Relaxed structures from a DFT study of interstitial H near the interface of pseudomorphic Si0.5Ge0.5 on Si(001)

They can include metastable forms and reference structures, such as a clean host or a free molecule. Learned potentials proposed many of the starting structures, and made any amorphous part.

A periodic cell (Ge60HSi180, net moment 1 μB), relaxed in HSE06:
241
Lattice="12.174 0 0 0 12.174 0 0 0 33.1968" pbc="T T T"
Ge 7.904 0.595 0.693
Si 11.587 1.818 0.678
Si 3.04 3.02 0.735
Si 6.669 4.266 0.674
Ge 10.34 5.472 0.669
Ge 1.83 6.67 0.719
Si 5.46 7.968 0.688
Ge 9.112 9.164 0.704
Ge 0.624 10.31 0.702
Si 4.263 11.572 0.73
Ge 0.023 0.021 2.114
Si 3.65 1.207 2.114
Ge 7.246 2.454 2.111
Ge 10.994 3.629 2.101
Si 2.41 4.814 2.114
Ge 6.07 6.112 2.053
Ge 9.784 7.319 2.132
Si 1.226 8.497 2.127
Si 4.891 9.764 2.098
Si 8.475 10.962 2.129
Si 1.862 0.616 3.516
Si 5.44 1.79 3.519
Ge 9.123 3.043 3.524
Si 0.624 4.259 3.522
Ge 4.226 5.475 3.5
Ge 7.895 6.732 3.527
Si 11.636 7.88 3.52
Ge 3.055 9.152 3.511
Si 6.678 10.365 3.512
Ge 10.314 11.558 3.51
Si 6.078 -0.001 4.9
Ge 1.222 2.429 4.945
Ge 4.859 3.619 4.944
Si 0.023 6.066 4.888
Si 3.645 7.306 4.901
Si 7.282 8.567 4.896
Ge 10.992 9.701 4.907
Si 2.466 11.008 4.906
Ge 9.721 1.213 4.995
Ge 8.494 4.875 4.967
Si 7.844 0.619 6.328
Ge 10.394 5.479 6.348
Ge 1.843 6.662 6.313
Ge 5.472 7.905 6.29
Ge 9.12 9.091 6.323
Ge 0.645 10.424 6.335
Si 4.265 11.601 6.276
Si 11.575 1.817 6.377
Si 3.035 3.058 6.367
Si 6.683 4.219 6.355
Ge 3.657 1.218 7.745
Si 7.26 2.415 7.717
Si 10.993 3.627 7.726
Si 2.464 4.851 7.748
Ge 1.202 8.527 7.737
Ge 4.852 9.781 7.699
Ge 8.551 10.991 7.722
Si 0.008 0.043 7.787
Ge 6.082 6.053 7.753
Si 9.719 7.28 7.758
Si 5.485 1.869 9.146
Ge 9.129 3.015 9.076
Si 7.922 6.695 9.123
Ge 6.7 10.372 9.15
Si 10.383 11.55 9.14
Si 1.82 0.624 9.162
Ge 0.631 4.24 9.158
Si 4.245 5.443 9.151
Ge 11.526 7.905 9.182
Ge 3.036 9.156 9.179
Si 4.835 3.643 10.536
Ge 8.518 4.872 10.515
Si 2.404 11.004 10.536
Ge 6.111 0.067 10.576
Ge 9.741 1.184 10.552
Si 1.27 2.418 10.574
Si 0.039 6.079 10.562
Ge 3.663 7.265 10.58
Ge 7.316 8.5 10.563
Si 10.916 9.757 10.553
Ge 10.374 5.495 11.944
Ge 0.588 10.368 11.936
Si 7.939 0.622 12.01
Ge 11.608 1.808 11.971
Si 3.055 3.052 11.959
Ge 6.67 4.222 11.953
Si 1.826 6.638 11.967
Si 5.495 7.885 11.967
Si 9.127 9.189 11.957
Ge 4.217 11.609 11.951
Ge 1.223 8.486 13.339
Ge 4.891 9.73 13.337
Si 3.651 1.265 13.354
Si 7.337 2.425 13.377
Ge 10.963 3.658 13.41
Si 2.441 4.851 13.363
Ge 6.063 6.079 13.41
Ge 9.696 7.346 13.363
Si 8.565 10.984 13.357
Si 12.163 12.154 13.389
Ge 1.834 0.619 14.746
Ge 5.486 1.837 14.778
Si 9.103 3.066 14.778
Si 0.643 4.279 14.758
Si 4.22 5.453 14.793
Si 7.913 6.666 14.789
Ge 11.546 7.951 14.804
Ge 3.07 9.077 14.793
Ge 6.739 10.381 14.768
Si 10.361 11.56 14.758
Si 6.086 0.007 16.194
Ge 9.729 1.221 16.16
Ge 1.227 2.473 16.191
Si 4.872 3.678 16.181
Si 8.519 4.866 16.164
Ge 0.018 6.072 16.195
Si 3.666 7.25 16.197
Ge 7.322 8.496 16.191
Si 10.949 9.79 16.189
Ge 2.452 10.951 16.205
Si 6.699 4.277 17.541
Si 7.889 0.605 17.562
Si 11.561 1.839 17.573
Si 3.085 3.061 17.573
Si 10.324 5.455 17.556
Si 1.859 6.696 17.582
Si 5.465 7.894 17.571
Si 9.161 9.144 17.57
Si 0.587 10.357 17.572
Si 4.299 11.57 17.583
Si 0.004 0.016 18.923
Si 3.667 1.226 18.925
Si 7.299 2.444 18.908
Si 10.946 3.652 18.933
Si 2.452 4.871 18.94
Si 6.098 6.088 18.934
Si 9.752 7.298 18.909
Si 1.228 8.528 18.918
Si 4.882 9.729 18.932
Si 8.517 10.962 18.92
Si 1.835 0.615 20.279
Si 5.484 1.838 20.285
Si 9.12 3.04 20.282
Si 0.611 4.261 20.281
Si 4.276 5.481 20.298
Si 7.932 6.708 20.289
Si 11.579 7.892 20.263
Si 3.049 9.141 20.286
Si 6.711 10.342 20.297
Si 10.342 11.585 20.265
Si 6.088 0.006 21.637
Si 9.734 1.22 21.647
Si 1.217 2.435 21.641
Si 8.521 4.867 21.64
Si 0.01 6.084 21.647
Si 3.665 7.314 21.644
Si 10.985 9.746 21.579
Si 2.445 10.967 21.644
Si 4.874 3.654 21.656
Si 7.332 8.528 21.665
Si 7.9 0.626 22.999
Si 11.566 1.822 23.002
Si 3.04 3.045 23.004
Si 6.697 4.27 23.01
Si 10.352 5.454 22.996
Si 1.836 6.697 23.005
Si 5.493 7.922 23.012
Si 0.607 10.347 22.979
Si 4.267 11.574 23
Si 9.254 9.169 23.095
H 10.538 9.61 24.035
Si 3.644 1.218 24.362
Si 7.299 2.444 24.369
Si 10.957 3.641 24.367
Si 2.43 4.867 24.364
Si 6.076 6.088 24.369
Si 9.732 7.242 24.386
Si 1.197 8.52 24.352
Si 4.855 9.743 24.362
Si 8.476 10.999 24.388
Si 12.156 12.162 24.353
Si 1.812 0.605 25.712
Si 5.47 1.827 25.721
Si 9.129 3.04 25.728
Si 0.605 4.262 25.725
Si 4.252 5.475 25.724
Si 7.895 6.679 25.736
Si 11.554 7.896 25.724
Si 3.024 9.129 25.712
Si 6.666 10.348 25.734
Si 10.326 11.573 25.726
Si 6.074 0.005 27.087
Si 9.74 1.222 27.096
Si 1.214 2.434 27.078
Si 4.867 3.65 27.084
Si 8.518 4.859 27.094
Si 0.003 6.085 27.093
Si 3.641 7.305 27.074
Si 7.298 8.52 27.082
Si 10.94 9.735 27.072
Si 2.426 10.957 27.072
Si 7.904 0.609 28.443
Si 11.568 1.832 28.447
Si 3.04 3.043 28.439
Si 6.691 4.25 28.45
Si 10.347 5.475 28.446
Si 1.827 6.697 28.448
Si 5.468 7.906 28.431
Si 9.121 9.131 28.444
Si 0.599 10.35 28.427
Si 4.247 11.566 28.438
Si 0.007 0.001 29.797
Si 3.643 1.217 29.8
Si 7.293 2.424 29.812
Si 10.958 3.652 29.809
Si 2.439 4.871 29.802
Si 6.074 6.081 29.797
Si 9.725 7.301 29.799
Si 1.212 8.532 29.794
Si 4.862 9.733 29.785
Si 8.513 10.96 29.802
Si 11.557 7.919 31.144
Si 6.678 10.347 31.15
Si 10.351 11.572 31.147
Si 1.831 0.603 31.171
Si 5.458 1.825 31.169
Si 9.127 3.035 31.159
Si 0.619 4.255 31.16
Si 4.258 5.477 31.172
Si 7.894 6.695 31.157
Si 3.044 9.133 31.154
Si 9.765 1.219 32.518
Si 1.234 2.433 32.532
Si 4.842 3.646 32.54
Si 8.481 4.854 32.502
Si 0.004 6.093 32.485
Si 3.665 7.319 32.519
Si 7.273 8.523 32.51
Si 10.952 9.746 32.495
Si 2.471 10.957 32.528
Si 6.05 12.161 32.514

A periodic cell (Ge120HSi360, charge +1), relaxed in HSE06:
481
Lattice="12.174 12.174 0 -12.174 12.174 0 0 0 33.1968" pbc="T T T"
Si -0.583 1.82 0.68
Ge -1.83 5.475 0.673
Ge 1.833 6.673 0.724
Si -6.711 7.97 0.692
Si 5.462 7.969 0.693
Ge -3.06 9.165 0.706
Ge 9.114 9.165 0.709
Ge 0.626 10.312 0.706
Si -7.907 11.575 0.731
Si 4.265 11.575 0.733
Ge -4.268 12.773 0.695
Ge 7.906 12.773 0.697
Si -0.587 13.995 0.682
Si -9.13 15.196 0.736
Si 3.041 15.198 0.738
Si -5.504 16.442 0.675
Si 6.67 16.444 0.677
Ge -1.832 17.647 0.673
Ge 1.832 18.845 0.722
Ge 0.627 22.486 0.706
Ge 0.024 0.023 2.116
Ge -1.179 3.63 2.103
Si 2.412 4.816 2.115
Ge -6.103 6.115 2.056
Ge 6.072 6.113 2.055
Ge -2.389 7.321 2.135
Si 1.228 8.499 2.13
Si -7.282 9.767 2.099
Si 4.892 9.767 2.1
Si -3.698 10.964 2.13
Si 8.476 10.965 2.132
Ge 0.024 12.197 2.116
Si -8.522 13.383 2.115
Si 3.65 13.383 2.116
Ge -4.928 14.629 2.112
Ge 7.246 14.631 2.113
Ge -1.18 15.804 2.105
Si 2.411 16.991 2.117
Ge -2.389 19.493 2.136
Si 1.227 20.671 2.129
Si 0.626 4.259 3.523
Ge 4.227 5.476 3.502
Ge -4.278 6.734 3.53
Si -0.537 7.881 3.522
Ge -9.118 9.153 3.512
Ge 3.056 9.154 3.513
Si -5.495 10.366 3.513
Si 6.679 10.366 3.514
Ge -1.859 11.558 3.512
Ge 10.315 11.558 3.512
Si -10.31 12.791 3.517
Si 1.863 12.792 3.518
Si -6.733 13.966 3.521
Si 5.44 13.966 3.521
Ge -3.051 15.219 3.527
Ge 9.124 15.219 3.525
Si 0.625 16.434 3.524
Ge 4.227 17.651 3.503
Ge -4.278 18.906 3.53
Si -0.537 20.054 3.523
Ge 1.222 2.429 4.945
Si 0.024 6.066 4.889
Si 3.645 7.307 4.902
Si -4.892 8.568 4.897
Si 7.282 8.567 4.897
Ge -1.182 9.702 4.908
Si -9.708 11.008 4.906
Si 2.466 11.009 4.907
Si -6.096 12.174 4.9
Si 6.077 12.174 4.901
Ge 1.221 14.604 4.946
Ge -7.314 15.793 4.945
Ge 4.859 15.794 4.945
Si 0.023 18.24 4.89
Si 3.645 19.482 4.902
Ge -1.182 21.876 4.909
Ge -3.68 4.876 4.968
Ge -2.453 13.388 4.995
Ge 9.721 13.388 4.995
Ge -3.681 17.05 4.969
Ge -1.78 5.479 6.348
Ge 1.843 6.662 6.313
Ge -6.702 7.905 6.291
Ge 5.472 7.905 6.291
Ge -3.055 9.091 6.323
Ge 0.644 10.424 6.336
Si -7.909 11.6 6.277
Si 4.265 11.601 6.278
Si -4.331 12.792 6.329
Si 7.843 12.793 6.329
Ge -1.78 17.653 6.349
Ge 1.843 18.836 6.313
Ge -3.055 21.265 6.323
Ge 0.644 22.598 6.335
Si -0.6 1.817 6.377
Si 3.035 3.058 6.368
Si -0.6 13.991 6.378
Si 3.034 15.232 6.368
Si -5.492 16.393 6.357
Si 6.683 16.393 6.356
Si -1.182 3.627 7.724
Si 2.463 4.851 7.748
Ge 1.201 8.526 7.736
Ge -7.324 9.781 7.699
Ge 4.85 9.781 7.699
Ge -3.625 10.99 7.722
Ge 8.549 10.991 7.722
Ge -8.518 13.391 7.745
Ge 3.656 13.391 7.745
Si -4.916 14.589 7.717
Si 7.259 14.589 7.716
Si -1.183 15.801 7.725
Si 2.463 17.025 7.748
Ge 1.201 20.7 7.736
Si 0.007 0.043 7.786
Si -2.456 7.28 7.757
Si 0.006 12.216 7.786
Ge -6.094 18.226 7.753
Ge 6.081 18.226 7.753
Si -2.456 19.454 7.758
Si -4.254 6.694 9.123
Ge -5.475 10.371 9.149
Ge 6.699 10.371 9.149
Si -1.794 11.549 9.14
Si 10.381 11.55 9.139
Si -6.691 14.042 9.146
Si 5.483 14.042 9.146
Ge -3.047 15.189 9.075
Ge 9.128 15.189 9.074
Si -4.254 18.868 9.123
Ge 0.629 4.239 9.157
Si 4.244 5.443 9.152
Ge -0.65 7.904 9.181
Ge -9.141 9.154 9.178
Ge 3.033 9.154 9.179
Si -10.356 12.797 9.161
Si 1.818 12.797 9.16
Ge 0.63 16.412 9.157
Si 4.244 17.617 9.151
Ge -0.649 20.078 9.181
Ge -3.658 4.87 10.513
Si -9.774 11.001 10.532
Si 2.4 11.002 10.534
Ge -2.437 13.356 10.549
Ge 9.738 13.357 10.548
Si -7.343 15.815 10.535
Si 4.833 15.815 10.534
Ge -3.659 17.044 10.514
Si 1.267 2.417 10.572
Si 0.036 6.078 10.56
Ge 3.659 7.264 10.58
Ge -4.861 8.499 10.562
Ge 7.313 8.498 10.562
Si -1.261 9.755 10.551
Ge -6.066 12.24 10.575
Ge 6.108 12.24 10.575
Si 1.268 14.59 10.572
Si 0.037 18.251 10.56
Ge 3.66 19.438 10.579
Si -1.261 21.929 10.55
Ge -1.802 5.493 11.943
Ge 0.584 10.366 11.933
Ge -7.961 11.605 11.947
Ge 4.214 11.607 11.948
Ge 6.668 16.394 11.95
Ge -1.802 17.666 11.942
Ge 0.584 22.54 11.932
Ge -0.57 1.807 11.968
Si 3.052 3.05 11.958
Si 1.821 6.635 11.966
Si -6.682 7.883 11.966
Si 5.491 7.883 11.966
Si -3.05 9.187 11.957
Si 9.124 9.187 11.955
Si -4.237 12.793 12.008
Si 7.937 12.795 12.008
Ge -0.569 13.979 11.967
Si 3.054 15.223 11.957
Ge -5.508 16.394 11.952
Si 1.823 18.809 11.965
Ge 1.217 8.484 13.335
Ge -7.287 9.728 13.335
Ge 4.886 9.728 13.334
Si -8.528 13.433 13.348
Ge 1.219 20.658 13.334
Ge -1.214 3.656 13.408
Si 2.435 4.848 13.362
Ge 6.056 6.075 13.409
Ge -2.483 7.343 13.361
Si -3.613 10.982 13.355
Si 8.562 10.982 13.352
Si -0.016 12.152 13.385
Si 3.648 13.435 13.351
Si -4.841 14.596 13.374
Si 7.335 14.597 13.374
Ge -1.214 15.827 13.405
Si 2.437 17.02 13.36
Ge 6.061 18.249 13.407
Ge -2.483 19.517 13.359
Si -0.016 24.327 13.384
Ge -10.346 12.791 14.741
Ge 1.829 12.79 14.741
Si 0.639 4.275 14.76
Si 4.212 5.45 14.793
Si -4.266 6.663 14.789
Ge -0.633 7.949 14.802
Ge 3.064 9.074 14.789
Ge -5.439 10.378 14.766
Ge 6.735 10.38 14.764
Si -1.817 11.557 14.756
Si 10.356 11.558 14.753
Ge -6.693 14.001 14.77
Ge 5.483 14.006 14.772
Si -3.073 15.235 14.773
Si 9.1 15.24 14.776
Si 0.641 16.445 14.755
Si 4.217 17.622 14.788
Si -4.266 18.835 14.785
Ge -0.631 20.121 14.798
Ge 3.065 21.248 14.789
Ge 1.221 2.467 16.191
Si -3.658 4.864 16.164
Ge 0.011 6.07 16.192
Si 3.653 7.248 16.195
Ge -4.856 8.494 16.19
Ge 7.315 8.492 16.185
Si -1.23 9.788 16.188
Ge 2.442 10.948 16.198
Ge -9.729 10.95 16.197
Si -6.091 12.176 16.193
Si 6.083 12.177 16.191
Ge -2.45 13.391 16.157
Ge 9.725 13.393 16.155
Ge 1.222 14.639 16.191
Si -7.314 15.838 16.169
Si 4.867 15.844 16.174
Si -3.659 17.034 16.158
Ge 0.015 18.241 16.185
Si 3.664 19.419 16.188
Si -1.229 21.961 16.182
Si -5.484 16.429 17.522
Si 6.692 16.444 17.534
Si -1.85 17.621 17.547
Si -0.621 1.833 17.574
Si -1.854 5.457 17.558
Si 1.848 6.696 17.584
Si -6.717 7.89 17.566
Si 5.456 7.89 17.562
Si -3.017 9.141 17.57
Si 0.581 10.354 17.571
Si -7.885 11.568 17.576
Si 4.29 11.569 17.573
Si -4.285 12.771 17.563
Si 7.887 12.778 17.559
Si -0.619 14.004 17.573
Si -9.095 15.229 17.573
Si 3.082 15.227 17.569
Si 1.859 18.86 17.569
Si -3.017 21.312 17.561
Si 0.581 22.528 17.567
Si -0.004 0.009 18.926
Si -1.231 3.651 18.93
Si 2.445 4.868 18.936
Si -2.425 7.3 18.914
Si 1.212 8.526 18.922
Si -7.302 9.729 18.922
Si 4.865 9.728 18.92
Si -3.657 10.955 18.924
Si 8.517 10.955 18.911
Si -0.007 12.18 18.928
Si -8.51 13.394 18.925
Si 3.663 13.393 18.924
Si -4.88 14.61 18.904
Si 7.297 14.616 18.907
Si -1.231 15.821 18.928
Si 2.451 17.039 18.932
Si -6.099 18.235 18.901
Si 6.091 18.253 18.922
Si -2.423 19.466 18.897
Si 1.235 20.694 18.899
Si -4.259 18.83 20.238
Si -0.578 20.045 20.244
Si 0.606 4.261 20.28
Si 4.267 5.473 20.294
Si -4.256 6.7 20.275
Si -0.606 7.903 20.284
Si -9.132 9.136 20.281
Si 3.038 9.137 20.282
Si -5.478 10.338 20.284
Si 6.698 10.347 20.272
Si -1.833 11.566 20.285
Si 10.333 11.574 20.274
Si -10.346 12.787 20.279
Si 1.828 12.785 20.276
Si -6.691 14.003 20.286
Si 5.482 14.008 20.283
Si -3.055 15.203 20.278
Si 9.117 15.218 20.282
Si 0.612 16.423 20.273
Si 4.27 17.65 20.291
Si 1.219 2.438 21.639
Si -3.653 4.876 21.641
Si 0.003 6.084 21.645
Si 3.649 7.307 21.639
Si -4.866 8.518 21.645
Si 7.255 8.472 21.582
Si -1.221 9.735 21.637
Si -9.737 10.963 21.64
Si 2.427 10.96 21.64
Si -6.086 12.171 21.638
Si 6.073 12.169 21.638
Si -2.443 13.385 21.645
Si 9.745 13.398 21.646
Si 1.217 14.604 21.64
Si -3.656 17.029 21.636
Si 0.016 18.244 21.64
Si 3.657 19.482 21.639
Si -1.152 21.904 21.573
Si -7.303 15.823 21.65
Si 4.871 15.828 21.653
Si -2.937 20.987 22.769
Si -0.607 1.84 23.003
Si 3.041 3.046 23.004
Si -1.826 5.481 23.002
Si 1.827 6.695 23.004
Si -6.697 7.923 23.002
Si 5.471 7.903 23.012
Si -3.042 9.129 23.004
Si 0.603 10.344 22.999
Si -7.912 11.572 23.001
Si 4.249 11.575 23.001
Si -4.265 12.776 23.005
Si 7.88 12.866 22.981
Si -0.607 13.984 22.997
Si 3.039 15.22 23.002
Si -5.477 16.429 23.006
Si 6.689 16.468 23.004
Si -1.809 17.6 22.985
Si 1.835 18.866 23
Si 0.616 22.519 23.008
H 8.839 10.053 23.674
Si 0.002 0.011 24.352
Si -1.217 3.662 24.366
Si 2.434 4.87 24.363
Si -6.093 6.107 24.371
Si -2.434 7.305 24.364
Si 1.214 8.521 24.359
Si -7.303 9.747 24.359
Si 4.857 9.745 24.35
Si -3.653 10.953 24.364
Si -0.004 12.166 24.363
Si -8.523 13.395 24.36
Si 3.644 13.398 24.364
Si -4.869 14.604 24.364
Si 7.288 14.661 24.381
Si -1.209 15.797 24.368
Si 2.436 17.044 24.365
Si -6.093 18.25 24.365
Si -2.405 19.392 24.39
Si 1.227 20.692 24.359
Si 8.415 11.269 24.599
Si -3.04 3.059 25.731
Si 0.609 4.269 25.726
Si 4.256 5.474 25.726
Si -4.26 6.702 25.726
Si -0.61 7.916 25.725
Si -9.126 9.135 25.72
Si 3.038 9.132 25.72
Si -5.48 10.348 25.723
Si -1.83 11.565 25.725
Si -10.347 12.788 25.721
Si 1.819 12.788 25.721
Si -6.697 14 25.721
Si 5.465 14.013 25.726
Si -3.044 15.212 25.725
Si 0.609 16.439 25.723
Si 4.258 17.656 25.725
Si -4.273 18.862 25.726
Si -0.594 20.093 25.725
Si 6.625 10.35 25.785
Si 10.396 11.612 25.789
Si 1.219 2.444 27.081
Si -3.654 4.879 27.092
Si -0.001 6.094 27.087
Si 3.647 7.305 27.077
Si -4.872 8.525 27.084
Si 7.311 8.515 27.095
Si -1.222 9.742 27.086
Si -9.739 10.961 27.075
Si 2.431 10.962 27.076
Si -6.089 12.174 27.079
Si 6.059 12.206 27.116
Si -2.436 13.39 27.089
Si 9.742 13.434 27.126
Si 1.216 14.615 27.084
Si -7.302 15.824 27.083
Si 4.865 15.835 27.09
Si -3.652 17.037 27.088
Si -0.001 18.263 27.09
Si 3.648 19.481 27.08
Si -1.223 21.907 27.098
Si 3.046 3.047 28.442
Si -1.825 5.484 28.449
Si 1.826 6.703 28.445
Si -6.699 7.908 28.436
Si 5.47 7.906 28.438
Si -3.05 9.136 28.447
Si 0.609 10.354 28.438
Si -7.915 11.567 28.437
Si -4.268 12.783 28.442
Si -0.607 14.003 28.444
Si 3.04 15.225 28.446
Si -5.48 16.429 28.447
Si 6.695 16.434 28.448
Si -1.828 17.652 28.446
Si 1.826 18.878 28.446
Si 0.615 22.53 28.44
Si -0.591 1.847 28.465
Si 9.125 9.135 28.46
Si 4.237 11.573 28.459
Si 7.905 12.79 28.458
Si -1.212 3.666 29.818
Si 2.44 4.877 29.8
Si 6.08 6.081 29.801
Si -2.445 7.308 29.804
Si 1.218 8.534 29.799
Si -7.307 9.736 29.788
Si 4.867 9.736 29.791
Si -3.657 10.963 29.805
Si 8.516 10.966 29.814
Si -12.162 12.18 29.805
Si 0.011 12.18 29.802
Si -8.524 13.392 29.798
Si 3.64 13.402 29.812
Si -4.875 14.602 29.809
Si 7.295 14.612 29.819
Si -1.215 15.825 29.805
Si 2.437 17.052 29.805
Si 6.078 18.259 29.802
Si -2.444 19.474 29.807
Si 1.217 20.707 29.802
Si -0.613 7.922 31.148
Si -3.042 3.042 31.165
Si 0.625 4.262 31.166
Si 4.259 5.481 31.173
Si -4.277 6.698 31.161
Si -9.124 9.136 31.159
Si 3.048 9.135 31.16
Si -5.492 10.35 31.153
Si 6.68 10.35 31.158
Si -1.82 11.575 31.15
Si 10.357 11.577 31.155
Si -10.335 12.781 31.174
Si 1.829 12.783 31.18
Si -6.71 14.002 31.168
Si 5.461 14.006 31.175
Si -3.044 15.212 31.159
Si 0.618 16.431 31.16
Si 4.259 17.656 31.174
Si -4.278 18.87 31.163
Si -0.613 20.095 31.15
Si 1.238 2.436 32.534
Si -3.691 4.859 32.508
Si 0.007 6.098 32.49
Si 3.668 7.32 32.523
Si -4.898 8.525 32.513
Si 7.277 8.525 32.515
Si -1.219 9.749 32.498
Si -9.699 10.959 32.531
Si 2.473 10.959 32.531
Si -6.12 12.165 32.514
Si 6.053 12.167 32.518
Si -2.407 13.396 32.52
Si 9.767 13.398 32.523
Si 1.233 14.613 32.538
Si -7.33 15.822 32.539
Si 4.842 15.825 32.543
Si -3.69 17.028 32.505
Si 0.005 18.266 32.488
Si 3.668 19.495 32.523
Si -1.22 21.922 32.501
